Relaxed point defects in MgO (Fm-3m)

Each is one defect in a periodic cell, named by the atoms that it adds and removes. Nearby atoms may have rearranged, and its site needn't be the most stable one. Unless it was free, the lattice is the bulk crystal's, which may come from another functional.

One interstitial Zn atom (Mg39O39Zn), loosely relaxed in r2SCAN:
79
Lattice="-6.3065 4.2043 6.3065 -6.3065 -6.3065 4.2043 6.3065 4.2043 6.3065" pbc="T T T"
Mg -1.875 -0.217 1.89
O -2.084 -2.161 2.09
O 0.063 -0.026 2.079
Zn -3.17 1.042 3.186
Mg -4.207 -4.205 4.205
O -4.229 -2.164 4.23
Mg -2.086 -2.134 4.223
Mg 0.055 -0.014 4.218
O 0.068 2.127 4.219
Mg 2.116 2.09 4.206
Mg -4.459 -0.244 4.435
O -1.887 -0.184 4.365
O -4.408 2.31 4.363
Mg -1.86 2.331 4.42
Mg -6.266 -4.201 6.289
O -4.197 -4.21 6.318
O -6.27 -2.07 6.304
O -2.121 -2.13 6.341
Mg -6.359 0.012 6.349
Mg -2.089 -0.002 6.327
O 0.036 0.019 6.337
O -6.352 2.097 6.342
Mg -4.22 2.124 6.321
O 2.12 2.061 6.277
Mg 2.09 4.181 6.272
Mg -4.189 -2.15 6.356
O -4.227 -0.014 6.361
O -2.082 2.13 6.353
Mg 0.055 2.099 6.36
O 1.925 4.035 8.227
Mg -6.257 -2.058 8.393
O -4.194 -2.106 8.416
Mg -2.103 -2.102 8.405
O -8.387 -2.043 8.414
Mg -8.421 0 8.407
O -6.308 -0.002 8.406
Mg -4.194 0.001 8.403
O -2.114 0.001 8.402
Mg -0.005 0.002 8.405
Mg -6.26 2.059 8.417
O -4.194 2.104 8.392
Mg -2.105 2.102 8.403
O -0.031 2.071 8.424
Mg 2.091 2.069 8.405
Mg -4.192 4.212 8.399
O -2.11 4.215 8.407
Mg -0.04 4.188 8.396
O -10.494 -2.059 10.536
Mg -8.424 -2.053 10.548
O -6.349 -2.102 10.468
O -2.084 -2.129 10.459
O -8.418 0.01 10.512
Mg -6.351 -0.015 10.467
O -4.222 0.006 10.452
Mg -2.095 -0.004 10.473
O 0.023 -0.02 10.48
Mg -0.062 2.038 10.505
O -6.257 2.055 10.505
Mg -4.189 2.137 10.459
O -2.121 2.121 10.472
O -4.193 4.204 10.494
Mg -2.115 4.198 10.497
O -0.072 4.18 10.533
O -2.111 6.293 10.507
Mg -0.048 6.327 10.516
O -1.934 0.146 12.447
Mg -4.432 0.219 12.395
Mg -8.419 0.002 12.621
O -6.369 0.017 12.585
Mg -2.093 2.124 12.591
Mg -6.361 2.159 12.61
O -4.223 2.156 12.582
Mg -4.202 4.203 12.609
O -2.114 4.192 12.607
Mg -2.118 6.26 12.573
O -6.346 2.144 14.694
Mg -4.22 2.15 14.714
O -4.199 4.208 14.714
Mg -6.256 2.101 16.759

One interstitial Zn atom (Mg39O39Zn, charge +1, atomic moments summing to 0.8 μB), loosely relaxed in r2SCAN:
79
Lattice="-6.3065 4.2043 6.3065 -6.3065 -6.3065 4.2043 6.3065 4.2043 6.3065" pbc="T T T"
Mg -1.856 -0.235 1.866
O -2.085 -2.155 2.087
O 0.061 -0.022 2.08
Zn -3.164 1.046 3.171
Mg -4.209 -4.212 4.204
O -4.227 -2.16 4.227
Mg -2.096 -2.13 4.214
Mg 0.042 -0.005 4.211
O 0.064 2.122 4.219
Mg 2.117 2.093 4.208
O -1.987 -0.096 4.292
O -4.315 2.214 4.287
Mg -4.467 -0.253 4.447
Mg -1.847 2.345 4.439
Mg -6.27 -4.206 6.295
O -4.2 -4.213 6.312
O -6.292 -2.091 6.305
O -2.121 -2.106 6.318
Mg -2.098 0.004 6.333
O 0.01 0.019 6.317
O -6.325 2.099 6.319
Mg -4.21 2.115 6.324
O 2.121 2.086 6.302
Mg -4.197 -2.157 6.358
Mg -6.365 0.006 6.352
O -4.225 -0.014 6.357
O -2.082 2.126 6.354
Mg 0.059 2.101 6.365
O 2.005 4.111 8.313
Mg -6.251 -2.056 8.399
O -4.192 -2.105 8.415
Mg -2.1 -2.103 8.4
O -8.389 -2.049 8.417
Mg -8.423 -0.001 8.406
O -6.307 -0.001 8.406
Mg -4.19 0 8.406
O -2.103 0 8.404
Mg -0.002 0 8.405
Mg -6.254 2.056 8.412
O -4.193 2.103 8.394
Mg -2.101 2.102 8.41
O -0.01 2.089 8.426
Mg 2.097 2.068 8.411
Mg -4.19 4.21 8.399
O -2.108 4.21 8.413
Mg -0.037 4.194 8.403
O -10.493 -2.086 10.511
O -6.324 -2.102 10.493
Mg -4.209 -2.117 10.481
O -2.083 -2.128 10.458
O -8.422 0.009 10.51
Mg -6.361 -0.008 10.463
O -4.224 0.01 10.456
Mg -2.101 -0.009 10.473
O 0.004 -0.022 10.497
Mg -0.064 2.036 10.508
O -6.287 2.083 10.506
O -2.122 2.099 10.495
Mg -4.197 2.15 10.454
O -4.198 4.209 10.5
Mg -2.118 4.196 10.501
O -0.067 4.183 10.529
O -2.108 6.298 10.501
Mg -0.04 6.317 10.51
Mg -8.417 -2.05 10.558
Mg -4.451 0.237 12.373
O -2.012 0.075 12.522
Mg -8.423 0.004 12.617
O -6.368 0.017 12.589
Mg -2.1 2.124 12.598
Mg -6.365 2.162 12.609
O -4.225 2.154 12.584
Mg -4.208 4.209 12.609
O -2.116 4.192 12.608
Mg -2.11 6.253 12.561
O -6.319 2.118 14.692
Mg -4.212 2.141 14.707
O -4.206 4.205 14.713
Mg -6.25 2.1 16.754
